Relaxed structures from a DFT study of an adatom of W on free-standing monolayer 2H-MoTe2

They can include metastable forms and reference structures, such as a clean host or a free molecule. Learned potentials proposed many of the starting structures, and made any amorphous part.

A slab (Mo36Te72W, charge -1, net moment 3 μB), relaxed in HSE06:
109
Lattice="21.0747 0 0 -10.5374 18.2512 0 0 0 20" pbc="T T F"
Te 10.54 2.025 7.521
Te 5.265 5.057 7.53
Te 8.781 5.058 7.515
Te 12.299 5.059 7.518
Te 15.817 5.055 7.537
Te -3.501 8.111 7.51
Te 0.003 8.107 7.523
Te 3.511 8.116 7.506
Te 7.024 8.102 7.506
Te 10.542 8.106 7.505
Te 14.059 8.099 7.509
Te -5.25 11.143 7.501
Te 5.261 11.149 7.499
Te -1.748 11.155 7.508
Te 1.756 11.157 7.508
Te 8.78 11.156 7.525
Te 12.308 11.153 7.527
Te -6.993 14.176 7.506
Te -3.516 14.205 7.542
Te 0.003 14.199 7.509
Te 3.521 14.207 7.539
Te 7.005 14.184 7.516
Te -1.757 17.238 7.522
Te 1.757 17.239 7.524
Te 3.488 2.024 7.598
Te 7.004 2.019 7.559
Te 14.075 2.023 7.562
Te 17.592 2.026 7.612
Te -1.751 5.058 7.584
Te 1.757 5.068 7.572
Te 10.539 14.189 7.564
Te -5.288 17.241 7.556
Te 5.283 17.247 7.562
Te 0.003 2.037 7.684
Te -8.862 17.257 7.78
Te 8.828 17.261 7.754
Mo 10.536 -0.001 9.31
Mo 8.791 3.039 9.311
Mo 12.287 3.04 9.314
Mo -3.53 6.118 9.321
Mo 3.537 6.121 9.315
Mo 7.028 6.08 9.301
Mo 10.54 6.081 9.296
Mo 14.052 6.078 9.305
Mo -5.257 9.124 9.292
Mo -1.749 9.135 9.302
Mo 1.758 9.136 9.3
Mo 5.267 9.129 9.289
Mo 8.78 9.111 9.291
Mo 12.303 9.11 9.293
Mo -6.976 12.15 9.307
Mo 10.544 12.14 9.32
Mo -3.502 12.151 9.299
Mo 0.003 12.173 9.296
Mo 3.511 12.156 9.298
Mo 6.99 12.153 9.305
Mo -5.279 15.204 9.34
Mo -1.736 15.212 9.308
Mo 1.742 15.21 9.309
Mo 5.276 15.206 9.34
Mo -3.498 18.219 9.33
Mo 3.494 18.226 9.333
Mo 3.607 0.032 9.404
Mo 17.47 0.03 9.412
Mo 1.802 3.103 9.412
Mo 5.258 3.06 9.351
Mo 15.82 3.058 9.359
Mo 19.288 3.09 9.428
Mo 0.004 6.119 9.35
Mo 12.378 15.032 9.372
Mo 8.716 15.066 9.368
Mo -0.045 0.154 9.594
Te 7.04 2.023 11.1
Te 10.537 2.026 11.1
Te 14.034 2.025 11.107
Te 5.285 5.099 11.112
Te 8.787 5.072 11.087
Te 12.29 5.073 11.089
Te 15.795 5.099 11.118
Te -1.791 5.173 11.143
Te 1.802 5.175 11.141
Te -3.513 8.143 11.097
Te 3.523 8.144 11.093
Te 7.026 8.112 11.077
Te 10.54 8.108 11.078
Te 14.056 8.111 11.08
Te 0.005 8.156 11.109
Te -5.241 11.129 11.094
Te 5.253 11.133 11.091
Te 8.769 11.129 11.081
Te 12.317 11.127 11.082
Te -1.745 11.159 11.088
Te 1.755 11.159 11.086
Te 10.536 14.124 11.144
Te -3.49 14.181 11.087
Te 0.002 14.187 11.098
Te 3.494 14.18 11.091
Te -1.735 17.226 11.109
Te 1.732 17.226 11.108
Te 3.548 2.053 11.19
Te 17.531 2.051 11.198
Te -6.949 14.107 11.171
Te 6.962 14.113 11.157
Te -8.652 17.094 11.183
Te 8.613 17.097 11.203
Te -5.205 17.212 11.161
Te 5.194 17.214 11.162
Te 0.011 2.427 11.401
W -0.018 0.104 12.501

A slab (Mo36Te72W, charge -1, net moment 3 μB), relaxed in HSE06:
109
Lattice="21.0747 0 0 -10.5374 18.2512 0 0 0 20" pbc="T T F"
Te 3.572 2.001 7.518
Te 7.039 2.018 7.535
Te 10.537 2.019 7.507
Te 14.036 2.018 7.535
Te 17.503 2.002 7.518
Te 5.271 5.049 7.538
Te 15.803 5.049 7.538
Te 8.785 5.065 7.506
Te 12.29 5.065 7.506
Te -3.507 8.112 7.513
Te 0 8.131 7.5
Te 3.507 8.112 7.513
Te 7.023 8.108 7.513
Te 10.537 8.113 7.507
Te 14.052 8.108 7.513
Te -5.269 11.157 7.508
Te -1.758 11.159 7.514
Te 1.759 11.158 7.514
Te 5.27 11.157 7.508
Te 8.787 11.165 7.533
Te 12.288 11.165 7.533
Te -3.522 14.202 7.528
Te 0 14.195 7.509
Te 3.523 14.202 7.529
Te -1.75 17.228 7.507
Te 1.75 17.228 7.507
Te -1.747 5.055 7.589
Te 1.747 5.054 7.59
Te -7.04 14.208 7.556
Te 7.041 14.209 7.557
Te 10.538 14.217 7.573
Te -5.265 17.238 7.558
Te 5.266 17.239 7.558
Te -8.813 17.286 7.717
Te 8.814 17.287 7.718
Te -0.001 2.017 7.78
Mo 5.294 3.017 9.34
Mo 8.802 3.042 9.3
Mo 12.273 3.042 9.3
Mo 15.78 3.017 9.34
Mo 3.542 6.113 9.315
Mo 7.04 6.078 9.299
Mo 10.537 6.083 9.292
Mo 14.034 6.078 9.299
Mo 17.533 6.114 9.315
Mo -0.001 6.186 9.344
Mo -5.265 9.135 9.294
Mo -1.748 9.138 9.303
Mo 1.748 9.138 9.303
Mo 5.265 9.135 9.294
Mo 8.783 9.121 9.298
Mo 12.291 9.121 9.298
Mo -7.009 12.154 9.315
Mo -3.515 12.167 9.301
Mo 0 12.176 9.297
Mo 3.516 12.167 9.301
Mo 7.01 12.155 9.315
Mo 10.538 12.172 9.336
Mo -5.265 15.202 9.338
Mo -1.747 15.208 9.302
Mo 1.747 15.208 9.302
Mo 5.266 15.203 9.338
Mo -3.471 18.232 9.318
Mo 0 18.239 9.298
Mo 3.471 18.232 9.318
Mo 3.615 0.056 9.389
Mo 17.459 0.057 9.389
Mo 1.99 3.027 9.391
Mo 19.084 3.029 9.391
Mo 8.779 15.145 9.39
Mo 12.297 15.145 9.39
Mo 10.54 18.211 9.581
Te 7.075 2.02 11.101
Te 10.537 2.019 11.089
Te 13.999 2.021 11.101
Te -1.79 5.14 11.112
Te 1.79 5.139 11.112
Te 5.292 5.08 11.095
Te 8.792 5.071 11.085
Te 12.283 5.071 11.085
Te 15.783 5.08 11.095
Te -3.517 8.134 11.092
Te 3.517 8.134 11.092
Te 7.023 8.11 11.077
Te 10.537 8.106 11.082
Te 14.052 8.11 11.077
Te 0 8.174 11.133
Te -5.255 11.14 11.095
Te 5.256 11.14 11.095
Te 8.772 11.132 11.096
Te 12.304 11.132 11.096
Te -1.755 11.163 11.085
Te 1.755 11.163 11.085
Te -6.982 14.137 11.136
Te 6.983 14.137 11.136
Te -3.491 14.183 11.098
Te 0 14.189 11.091
Te 3.492 14.183 11.098
Te -5.181 17.221 11.137
Te -1.727 17.223 11.101
Te 1.728 17.223 11.101
Te 5.182 17.221 11.137
Te 3.63 2.027 11.24
Te 17.444 2.028 11.24
Te -0.001 2.335 11.201
Te 10.538 14.151 11.174
Te -8.578 17.137 11.233
Te 8.579 17.138 11.233
W 0.001 0.094 12.5

A slab (Mo36Te72W, charge -2, net moment 4 μB), relaxed in r2SCAN+rVV10:
109
Lattice="21.2375 0 0 -10.6187 18.3922 0 0 0 20" pbc="T T F"
Te -6.853 14.239 8.038
Te 17.696 2.176 8.144
Te -0.038 2.262 8.073
Te 6.899 14.18 8.074
Te 3.504 2.094 8.231
Te 7.072 2.058 8.216
Te 10.632 2.067 8.218
Te 14.181 2.069 8.223
Te 5.299 5.121 8.201
Te 8.847 5.122 8.209
Te 12.384 5.145 8.211
Te -1.787 5.202 8.219
Te 1.765 5.184 8.198
Te 15.906 5.175 8.206
Te 7.047 8.15 8.201
Te -3.535 8.214 8.201
Te -0.007 8.213 8.194
Te 3.512 8.177 8.198
Te 10.61 8.215 8.23
Te 14.153 8.221 8.194
Te -5.237 11.231 8.202
Te -1.738 11.245 8.193
Te 1.747 11.232 8.191
Te 5.234 11.193 8.221
Te 8.736 11.184 8.151
Te -3.434 14.296 8.194
Te 0.024 14.312 8.21
Te 3.476 14.282 8.184
Te -5.274 17.351 8.229
Te -1.74 17.393 8.206
Te 1.79 17.39 8.198
Te -8.855 17.463 8.23
Te 12.415 11.326 8.278
Te 10.563 14.221 8.258
Te 5.351 17.343 8.28
Te 8.8 17.391 8.293
Mo 3.595 0.043 10
Mo 7.113 0.011 10.001
Mo 10.645 0.013 10.002
Mo 14.148 0.011 10.001
Mo 17.664 0.26 10.001
W 0.002 0.467 9.999
Mo 5.3 3.104 10.001
Mo 8.848 3.083 10.002
Mo 12.403 3.102 10.002
Mo 15.954 3.142 10.001
Mo -1.773 3.151 10.001
Mo 1.678 3.172 10.001
Mo 7.064 6.125 10.002
Mo -3.564 6.197 10.002
Mo 0.006 6.205 10.002
Mo 3.537 6.156 10.002
Mo 10.607 6.152 10.002
Mo 14.145 6.19 10.002
Mo -5.299 9.203 10.002
Mo -1.759 9.223 10.003
Mo 1.753 9.209 10.003
Mo 5.271 9.151 10.002
Mo 8.778 9.195 10.002
Mo 12.417 9.221 10.002
Mo 10.433 12.105 10.002
Mo 7 12.225 10.002
Mo -6.908 12.35 10.001
Mo -3.466 12.257 10.002
Mo 0.012 12.255 10.003
Mo 3.466 12.253 10.002
Mo 8.481 14.995 10.001
Mo -8.264 15.223 9.998
Mo 5.259 15.165 10.001
Mo -5.199 15.251 10
Mo -1.717 15.347 10.002
Mo 1.773 15.347 10.002
Mo 10.693 16.289 10.001
Te 12.415 11.326 11.725
Te 10.563 14.222 11.745
Te 5.352 17.343 11.722
Te 8.8 17.39 11.708
Te 3.503 2.092 11.771
Te 7.072 2.057 11.787
Te 10.632 2.067 11.786
Te 14.182 2.069 11.78
Te 5.299 5.12 11.803
Te 8.847 5.122 11.795
Te 12.384 5.144 11.793
Te -1.787 5.2 11.785
Te 1.765 5.183 11.805
Te 15.906 5.174 11.798
Te 7.047 8.15 11.804
Te -3.536 8.214 11.804
Te -0.007 8.212 11.811
Te 3.512 8.177 11.807
Te 10.61 8.215 11.775
Te 14.153 8.221 11.81
Te -5.238 11.232 11.802
Te -1.738 11.246 11.812
Te 1.747 11.232 11.814
Te 5.235 11.193 11.783
Te -3.436 14.297 11.808
Te 0.024 14.312 11.795
Te 3.477 14.282 11.819
Te -5.275 17.351 11.772
Te -1.741 17.394 11.797
Te 1.79 17.39 11.805
Te -8.855 17.463 11.771
Te 17.696 2.175 11.858
Te -0.038 2.26 11.927
Te 8.736 11.184 11.853
Te 6.899 14.181 11.929
Te -6.855 14.241 11.962

A slab (Mo36Te72W, charge -2, net moment 4 μB), relaxed in r2SCAN+rVV10:
109
Lattice="21.2375 0 0 -10.6187 18.3922 0 0 0 20" pbc="T T F"
Te 10.613 2.034 7.447
Te 17.661 2.016 7.438
Te 3.593 2.081 7.368
Te 8.848 5.109 7.443
Te 12.386 5.104 7.447
Te -0.002 8.185 7.443
Te 3.531 8.179 7.448
Te 7.069 8.176 7.447
Te 10.613 8.175 7.448
Te 5.301 11.243 7.447
Te -3.534 14.298 7.442
Te 10.581 14.289 7.444
Te -1.774 17.361 7.446
Te 1.765 17.362 7.446
Te 7.078 2.047 7.463
Te 14.15 2.034 7.461
Te -1.761 5.089 7.497
Te 1.766 5.109 7.494
Te 5.313 5.11 7.464
Te 15.928 5.088 7.467
Te -3.536 8.168 7.455
Te 14.158 8.173 7.453
Te -5.312 11.245 7.457
Te -1.771 11.239 7.455
Te 1.769 11.243 7.452
Te 8.837 11.238 7.46
Te 12.371 11.248 7.467
Te -7.091 14.315 7.49
Te -0.001 14.304 7.453
Te 3.544 14.308 7.456
Te 7.085 14.313 7.482
Te -5.323 17.367 7.502
Te 5.317 17.371 7.481
Te 0.022 2.065 7.617
Te -8.822 17.379 7.615
Te 8.889 17.395 7.566
Mo 7.111 0.004 9.249
Mo 8.858 3.073 9.241
Mo 12.375 3.06 9.242
Mo 7.092 6.139 9.241
Mo 10.616 6.128 9.237
Mo 14.149 6.124 9.243
Mo -5.306 9.196 9.242
Mo -1.761 9.199 9.248
Mo 1.759 9.205 9.246
Mo 5.299 9.204 9.241
Mo 8.838 9.189 9.242
Mo 12.38 9.191 9.243
Mo -3.531 12.268 9.248
Mo 0.002 12.262 9.244
Mo 3.536 12.264 9.245
Mo -1.772 15.317 9.246
Mo 1.769 15.325 9.245
Mo -0.001 18.378 9.24
Mo 17.66 0.035 9.293
Mo 3.624 0.208 9.283
Mo 15.918 3.034 9.266
Mo 19.3 3.038 9.293
Mo 1.988 3.055 9.283
Mo 5.295 3.058 9.263
Mo 17.681 6.137 9.254
Mo -0.002 6.195 9.27
Mo 3.558 6.159 9.25
Mo 7.06 12.248 9.252
Mo 14.154 12.243 9.254
Mo 10.588 12.267 9.266
Mo 12.297 15.195 9.293
Mo -5.264 15.28 9.27
Mo 5.299 15.321 9.267
Mo 8.86 15.28 9.293
Mo 3.515 18.382 9.252
Mo 10.616 18.39 9.387
Te 7.096 2.049 11.038
Te 10.612 2.034 11.033
Te 14.128 2.036 11.044
Te -1.786 5.134 11.047
Te 1.792 5.148 11.041
Te 5.324 5.124 11.037
Te 8.852 5.111 11.035
Te 12.381 5.105 11.033
Te 15.915 5.104 11.039
Te -3.542 8.179 11.039
Te 3.537 8.189 11.042
Te 7.069 8.175 11.034
Te 10.613 8.169 11.032
Te 14.157 8.172 11.03
Te -5.305 11.234 11.038
Te -1.768 11.24 11.038
Te 1.768 11.245 11.038
Te 5.294 11.232 11.043
Te 8.829 11.219 11.045
Te 12.378 11.228 11.04
Te 0 14.302 11.037
Te 3.525 14.298 11.048
Te -5.275 17.371 11.032
Te -1.763 17.362 11.042
Te 1.753 17.361 11.044
Te 17.629 2.031 11.142
Te 0.025 2.217 11.083
Te 0 8.208 11.067
Te -7.064 14.272 11.054
Te -3.513 14.288 11.067
Te 7.052 14.274 11.06
Te 10.579 14.254 11.136
Te -8.687 17.306 11.084
Te 5.267 17.363 11.059
Te 3.615 2.093 11.203
Te 8.745 17.312 11.157
W 0.063 0.038 12.632

A slab (Mo36Te72W, charge -2, net moment 6 μB), relaxed in r2SCAN+rVV10:
109
Lattice="21.2375 0 0 -10.6187 18.3922 0 0 0 20" pbc="T T F"
Te 3.592 2.022 7.39
Te 7.089 2.036 7.415
Te 10.616 2.036 7.395
Te 14.143 2.036 7.415
Te 17.635 2.023 7.38
Te 5.306 5.093 7.425
Te 8.847 5.109 7.398
Te 12.385 5.109 7.396
Te 15.926 5.092 7.423
Te -3.535 8.171 7.409
Te -0.003 8.199 7.387
Te 3.527 8.172 7.413
Te 7.072 8.176 7.404
Te 10.616 8.182 7.4
Te 14.16 8.175 7.404
Te -5.311 11.245 7.407
Te -1.774 11.244 7.409
Te 1.768 11.245 7.407
Te 5.305 11.246 7.409
Te 8.848 11.255 7.423
Te 12.382 11.255 7.423
Te -7.093 14.321 7.442
Te -3.547 14.309 7.412
Te -0.003 14.306 7.403
Te 3.539 14.308 7.411
Te 7.088 14.323 7.444
Te -1.768 17.362 7.399
Te 1.763 17.362 7.398
Te -1.76 5.083 7.481
Te 1.756 5.088 7.475
Te 10.616 14.33 7.454
Te -5.317 17.371 7.45
Te 5.316 17.372 7.456
Te -0.004 2.062 7.62
Te -8.886 17.415 7.573
Te 8.881 17.418 7.57
Mo 5.328 3.037 9.224
Mo 15.907 3.036 9.223
Mo 8.863 3.065 9.193
Mo 12.369 3.066 9.193
Mo 3.558 6.147 9.213
Mo 7.087 6.131 9.195
Mo 10.617 6.134 9.188
Mo 14.145 6.129 9.194
Mo 17.672 6.149 9.211
Mo 0.003 6.238 9.234
Mo -5.308 9.201 9.195
Mo -1.759 9.206 9.203
Mo 1.749 9.211 9.203
Mo 5.304 9.202 9.196
Mo 8.844 9.195 9.196
Mo 12.387 9.195 9.195
Mo -7.069 12.256 9.212
Mo -3.54 12.267 9.201
Mo -0.002 12.269 9.197
Mo 3.531 12.268 9.201
Mo 7.064 12.258 9.212
Mo 10.616 12.272 9.226
Mo -5.297 15.312 9.229
Mo -1.769 15.324 9.199
Mo 1.763 15.325 9.199
Mo 5.288 15.307 9.23
Mo -3.507 18.384 9.208
Mo -0.002 18.385 9.192
Mo 3.499 18.386 9.208
Mo 3.605 0.069 9.265
Mo 17.636 0.082 9.264
Mo 1.979 3.032 9.271
Mo 19.242 3.019 9.27
Mo 8.847 15.284 9.271
Mo 12.388 15.278 9.27
Mo -0.004 0.01 9.417
Te 7.118 2.04 11
Te 10.617 2.037 10.988
Te 14.114 2.04 10.999
Te -0.004 2.25 11.048
Te -1.786 5.146 10.998
Te 5.326 5.112 10.994
Te 8.854 5.111 10.983
Te 12.378 5.111 10.985
Te 15.907 5.111 10.994
Te 1.782 5.15 11.005
Te -3.542 8.186 10.995
Te -0.004 8.231 11.039
Te 3.535 8.188 10.993
Te 7.074 8.174 10.986
Te 10.616 8.173 10.984
Te 14.158 8.173 10.984
Te -5.3 11.231 10.996
Te -1.771 11.248 10.99
Te 1.764 11.249 10.993
Te 5.294 11.233 10.996
Te 8.84 11.229 10.998
Te 12.392 11.228 10.998
Te -7.048 14.269 11.032
Te -3.522 14.296 11.007
Te -0.003 14.304 10.993
Te 3.514 14.296 11.008
Te 7.043 14.272 11.031
Te -5.252 17.362 11.018
Te -1.752 17.361 10.998
Te 1.747 17.361 10.999
Te 5.251 17.364 11.012
Te 3.643 2.045 11.126
Te 17.585 2.045 11.136
Te 10.616 14.277 11.065
Te -8.714 17.316 11.115
Te 8.707 17.317 11.124
W 0 0.074 12.62

A slab (Mo36Te72W, charge -2, net moment 4 μB), relaxed in r2SCAN+rVV10:
109
Lattice="21.2375 0 0 -10.6187 18.3922 0 0 0 20" pbc="T T F"
Te 3.591 2.024 7.383
Te 7.091 2.038 7.416
Te 10.62 2.038 7.395
Te 14.15 2.038 7.414
Te 17.65 2.024 7.381
Te 5.309 5.091 7.423
Te 8.851 5.108 7.397
Te 12.39 5.108 7.396
Te 15.932 5.092 7.421
Te -3.53 8.173 7.409
Te 0.002 8.196 7.389
Te 3.532 8.172 7.409
Te 7.078 8.173 7.401
Te 10.621 8.179 7.4
Te 14.163 8.173 7.401
Te -5.307 11.245 7.408
Te -1.77 11.246 7.406
Te 1.772 11.246 7.405
Te 5.31 11.244 7.405
Te 8.855 11.253 7.42
Te 12.386 11.253 7.421
Te -7.092 14.323 7.443
Te -3.544 14.311 7.411
Te 0.001 14.307 7.402
Te 3.546 14.31 7.408
Te 7.096 14.322 7.44
Te 10.621 14.329 7.448
Te -5.313 17.374 7.446
Te -1.765 17.363 7.398
Te 1.766 17.364 7.396
Te 5.315 17.374 7.443
Te -1.753 5.091 7.467
Te 1.757 5.091 7.466
Te 0.002 2.053 7.608
Te -8.879 17.413 7.555
Te 8.881 17.413 7.552
Mo 5.321 3.035 9.221
Mo 15.92 3.035 9.219
Mo 8.867 3.066 9.193
Mo 12.374 3.066 9.192
Mo 3.559 6.145 9.208
Mo 7.091 6.13 9.194
Mo 10.621 6.131 9.188
Mo 14.15 6.13 9.193
Mo 17.682 6.145 9.207
Mo 0.003 6.226 9.229
Mo -5.308 9.198 9.194
Mo -1.751 9.209 9.2
Mo 1.754 9.21 9.2
Mo 5.311 9.198 9.193
Mo 8.848 9.193 9.194
Mo 12.392 9.194 9.195
Mo -7.068 12.256 9.21
Mo -3.535 12.27 9.2
Mo 0.002 12.27 9.195
Mo 3.538 12.269 9.197
Mo 7.071 12.256 9.207
Mo 10.62 12.273 9.222
Mo -5.294 15.317 9.227
Mo -1.766 15.326 9.198
Mo 1.769 15.326 9.196
Mo 5.297 15.316 9.223
Mo -3.504 18.385 9.206
Mo 0.002 18.386 9.191
Mo 3.507 18.385 9.203
Mo 3.598 0.067 9.256
Mo 17.642 0.065 9.253
Mo 1.978 3.038 9.257
Mo 19.263 3.037 9.255
Mo 8.856 15.292 9.263
Mo 12.383 15.292 9.265
Mo 10.618 18.374 9.4
Te 7.116 2.041 10.996
Te 10.621 2.038 10.987
Te 14.125 2.04 10.994
Te 0.001 2.236 11.041
Te -1.782 5.146 10.996
Te 1.786 5.146 10.997
Te 5.326 5.11 10.991
Te 8.857 5.11 10.984
Te 12.384 5.11 10.983
Te 15.916 5.109 10.99
Te -3.536 8.186 10.989
Te 0.002 8.226 11.03
Te 3.539 8.186 10.989
Te 7.078 8.172 10.984
Te 10.62 8.172 10.982
Te 14.162 8.171 10.985
Te -5.297 11.231 10.993
Te -1.766 11.249 10.989
Te 1.77 11.25 10.989
Te 5.3 11.232 10.991
Te 8.845 11.228 10.995
Te 12.395 11.228 10.996
Te -7.049 14.273 11.025
Te -3.52 14.299 11.004
Te 0.002 14.305 10.99
Te 3.523 14.299 11.002
Te 7.051 14.273 11.022
Te -5.253 17.366 11.013
Te -1.749 17.362 10.997
Te 1.753 17.362 10.995
Te 5.256 17.366 11.01
Te 3.631 2.044 11.12
Te 17.61 2.043 11.118
Te 10.619 14.28 11.061
Te -8.71 17.319 11.12
Te 8.71 17.317 11.118
W -0.002 0.064 12.619

A slab (Mo36Te72W), relaxed in r2SCAN+rVV10:
109
Lattice="21.2375 0 0 -10.6187 18.3922 0 0 0 20" pbc="T T F"
Te 17.703 2.314 8.131
Te -1.762 5.329 8.109
Te 15.921 5.321 8.112
Te -8.726 17.277 8.104
Te 1.646 17.277 8.104
Te 3.519 2.022 8.21
Te 7.08 2.036 8.197
Te 10.64 2.022 8.211
Te 1.753 5.095 8.206
Te 5.302 5.09 8.215
Te 8.856 5.09 8.215
Te 12.405 5.094 8.206
Te 7.079 8.15 8.197
Te 0.026 8.224 8.209
Te 3.545 8.157 8.203
Te 10.613 8.157 8.203
Te 14.132 8.222 8.209
Te -3.541 8.273 8.194
Te 1.765 11.23 8.184
Te 5.298 11.209 8.216
Te 8.858 11.211 8.218
Te 12.393 11.229 8.185
Te -5.307 11.256 8.195
Te -1.774 11.256 8.195
Te 7.077 14.23 8.168
Te -7.045 14.261 8.198
Te -3.54 14.294 8.189
Te -0.035 14.262 8.198
Te 3.502 14.27 8.22
Te 10.657 14.27 8.216
Te 5.291 17.269 8.227
Te 8.866 17.269 8.249
Te -5.293 17.353 8.214
Te -1.787 17.352 8.214
Te -0.092 1.983 8.3
Te 14.25 1.978 8.3
Mo 7.079 0.004 10
W 16.288 0.873 10
Mo 19.129 0.895 10
Mo 5.305 3.036 10
Mo 8.854 3.036 10
Mo 1.762 3.06 10
Mo 12.402 3.058 10
Mo -1.827 3.482 10
Mo 15.984 3.467 10
Mo 3.517 6.116 10
Mo 7.079 6.116 10
Mo 10.641 6.115 10
Mo -3.538 6.247 10
Mo -0.001 6.175 10
Mo 14.158 6.173 10
Mo -5.316 9.236 10
Mo -1.765 9.236 10
Mo 1.792 9.214 10
Mo 5.314 9.157 10
Mo 8.843 9.156 10
Mo 12.367 9.213 10
Mo -0.004 12.232 10
Mo 3.499 12.222 10
Mo 7.075 12.23 10
Mo 10.66 12.224 10
Mo 14.161 12.231 10
Mo -3.54 12.269 10
Mo 5.337 15.184 10
Mo 8.82 15.168 10
Mo -8.769 15.315 10
Mo -5.291 15.293 10
Mo -1.789 15.293 10
Mo 1.687 15.315 10
Mo -10.373 18.113 10
Mo 3.297 18.109 10
Mo -7.085 18.358 10
Mo 0.005 18.357 10
Te -0.092 1.983 11.7
Te 14.25 1.978 11.7
Te 3.519 2.022 11.79
Te 7.08 2.036 11.803
Te 10.64 2.022 11.79
Te 1.753 5.095 11.794
Te 5.302 5.09 11.785
Te 8.856 5.09 11.785
Te 12.405 5.094 11.795
Te 7.079 8.15 11.803
Te 0.026 8.224 11.791
Te 3.545 8.157 11.797
Te 10.613 8.157 11.797
Te 14.132 8.222 11.791
Te -3.541 8.273 11.806
Te 1.765 11.23 11.816
Te 5.298 11.209 11.784
Te 8.858 11.211 11.782
Te 12.392 11.229 11.815
Te -5.307 11.256 11.805
Te -1.774 11.256 11.805
Te 7.077 14.23 11.832
Te -7.045 14.261 11.802
Te -3.54 14.294 11.811
Te -0.035 14.262 11.803
Te 3.502 14.27 11.78
Te 10.657 14.27 11.784
Te 5.291 17.269 11.773
Te 8.866 17.269 11.751
Te -5.293 17.353 11.786
Te -1.787 17.352 11.786
Te 17.703 2.314 11.869
Te -1.762 5.329 11.891
Te 15.921 5.321 11.888
Te -8.726 17.277 11.896
Te 1.646 17.277 11.896

A slab (Mo36Te72W), relaxed in HSE06:
109
Lattice="21.0747 0 0 -10.5374 18.2512 0 0 0 20" pbc="T T F"
Te 17.571 2.318 8.143
Te -1.746 5.309 8.117
Te 15.8 5.3 8.119
Te -8.654 17.152 8.111
Te 1.629 17.15 8.111
Te 3.497 2.016 8.216
Te 7.027 2.03 8.204
Te 10.557 2.016 8.216
Te 1.742 5.067 8.213
Te 5.263 5.061 8.222
Te 8.789 5.061 8.222
Te 12.311 5.066 8.212
Te 3.518 8.104 8.21
Te 7.026 8.095 8.202
Te 10.533 8.103 8.21
Te -3.513 8.226 8.198
Te 0.028 8.177 8.215
Te 14.023 8.174 8.215
Te 5.256 11.128 8.224
Te 8.794 11.131 8.227
Te -5.266 11.182 8.202
Te -1.759 11.182 8.202
Te 1.752 11.155 8.19
Te 12.299 11.154 8.19
Te 7.024 14.12 8.172
Te -6.988 14.161 8.205
Te -3.513 14.194 8.194
Te -0.037 14.161 8.203
Te 3.473 14.169 8.229
Te 10.578 14.17 8.225
Te 5.248 17.138 8.239
Te -5.25 17.229 8.222
Te -1.774 17.229 8.222
Te -0.087 1.979 8.306
Te 14.141 1.972 8.306
Te 8.797 17.142 8.267
Mo 7.026 0.015 10
W 16.162 0.882 9.999
Mo 18.992 0.907 9.999
Mo 1.756 3.047 10
Mo 5.267 3.022 10
Mo 8.787 3.022 10
Mo 12.302 3.045 9.999
Mo -1.805 3.475 9.999
Mo 15.858 3.46 9.999
Mo 0.003 6.145 9.999
Mo 3.491 6.078 10
Mo 7.026 6.078 10
Mo 10.561 6.077 10
Mo 14.048 6.142 9.999
Mo -3.51 6.221 9.999
Mo 5.276 9.092 10
Mo 8.776 9.091 10
Mo -5.274 9.178 9.999
Mo -1.751 9.178 9.999
Mo 1.779 9.157 10
Mo 12.272 9.155 10
Mo -0.002 12.148 10
Mo 3.47 12.134 10
Mo 7.021 12.141 10
Mo 10.583 12.139 10
Mo 14.053 12.147 10
Mo -3.513 12.187 10
Mo 8.746 15.048 10
Mo 5.304 15.064 10
Mo -8.695 15.207 10
Mo -5.248 15.185 10
Mo -1.776 15.183 10
Mo 1.668 15.205 10
Mo -10.287 17.982 10
Mo 3.266 17.977 9.999
Mo -7.027 18.229 10
Mo 0.003 18.229 10
Te -0.088 1.98 11.693
Te 14.141 1.973 11.692
Te 8.797 17.142 11.732
Te 3.497 2.016 11.783
Te 7.027 2.03 11.796
Te 10.557 2.016 11.783
Te 1.742 5.068 11.786
Te 5.263 5.061 11.778
Te 8.79 5.06 11.777
Te 12.311 5.066 11.786
Te 3.518 8.104 11.789
Te 7.026 8.094 11.797
Te 10.533 8.103 11.789
Te -3.513 8.225 11.8
Te 0.028 8.177 11.784
Te 14.024 8.174 11.784
Te 5.256 11.128 11.776
Te 8.794 11.13 11.773
Te -5.265 11.181 11.798
Te -1.759 11.181 11.797
Te 1.752 11.155 11.81
Te 12.299 11.153 11.81
Te 7.023 14.12 11.829
Te -6.988 14.161 11.795
Te -3.512 14.194 11.805
Te -0.037 14.161 11.796
Te 3.473 14.169 11.77
Te 10.578 14.17 11.776
Te 5.248 17.139 11.759
Te -5.25 17.23 11.778
Te -1.773 17.229 11.778
Te 17.571 2.319 11.855
Te -1.747 5.309 11.881
Te 15.8 5.3 11.878
Te -8.654 17.152 11.889
Te 1.63 17.151 11.889
